Relaxed surfaces of Mg2Ti3Se8 (P213)

Miller indices refer to the conventional cell with roughly a = 10.6 Å. A slab's termination, or an adsorbate's site, needn't be the most stable one. Unless it was free, the lattice is the bulk crystal's, which may come from another functional.

A (100) slab (8 Mg, 32 Se and 12 Ti atoms), relaxed in r2SCAN+rVV10:
52
Lattice="10.6675 0 0 0 10.6675 0 0 0 23.1151" pbc="T T F"
Se 1.614 6.654 7.079
Se 6.81 1.556 7.239
Se 4 9.08 7.308
Se 9.085 3.865 7.417
Se 6.499 6.428 7.451
Se 1.067 1.371 7.696
Se 4.067 4.03 7.691
Se 9.3 9.557 7.699
Mg 1.439 9.181 7.848
Ti 3.985 6.673 7.904
Ti 9.234 1.422 8.036
Ti 6.601 3.993 8.008
Mg 0.095 5.382 8.61
Mg 5.38 0.002 8.676
Ti 1.3 1.273 10.137
Mg 6.672 6.666 10.137
Ti 9.421 9.339 10.132
Se 3.825 1.415 10.229
Ti 3.942 4.034 10.185
Se 1.39 3.916 10.316
Se 3.914 6.593 10.285
Se 9.389 6.834 10.271
Se 9.346 1.325 10.403
Se 6.517 3.941 10.373
Se 6.799 9.343 10.369
Se 1.249 9.479 10.461
Se 3.868 4.009 12.746
Se 9.419 4.146 12.654
Se 1.321 6.658 12.712
Se 4.151 9.274 12.742
Se 6.753 1.259 12.83
Se 1.278 1.5 12.844
Se 9.277 9.249 12.8
Se 6.843 6.749 12.886
Ti 6.726 9.368 12.93
Mg 3.995 1.333 12.979
Ti 1.246 4.005 12.983
Ti 9.368 6.606 12.978
Mg 5.287 5.336 14.439
Mg 10.573 0.049 14.505
Ti 1.433 6.756 15.079
Ti 4.066 9.327 15.107
Ti 6.683 1.339 15.211
Mg 9.228 3.847 15.267
Se 1.367 4.223 15.416
Se 9.601 6.705 15.419
Se 6.6 9.364 15.424
Se 4.168 1.094 15.665
Se 1.583 9.199 15.698
Se 6.667 3.747 15.807
Se 3.857 6.889 15.876
Se 9.054 1.321 16.036
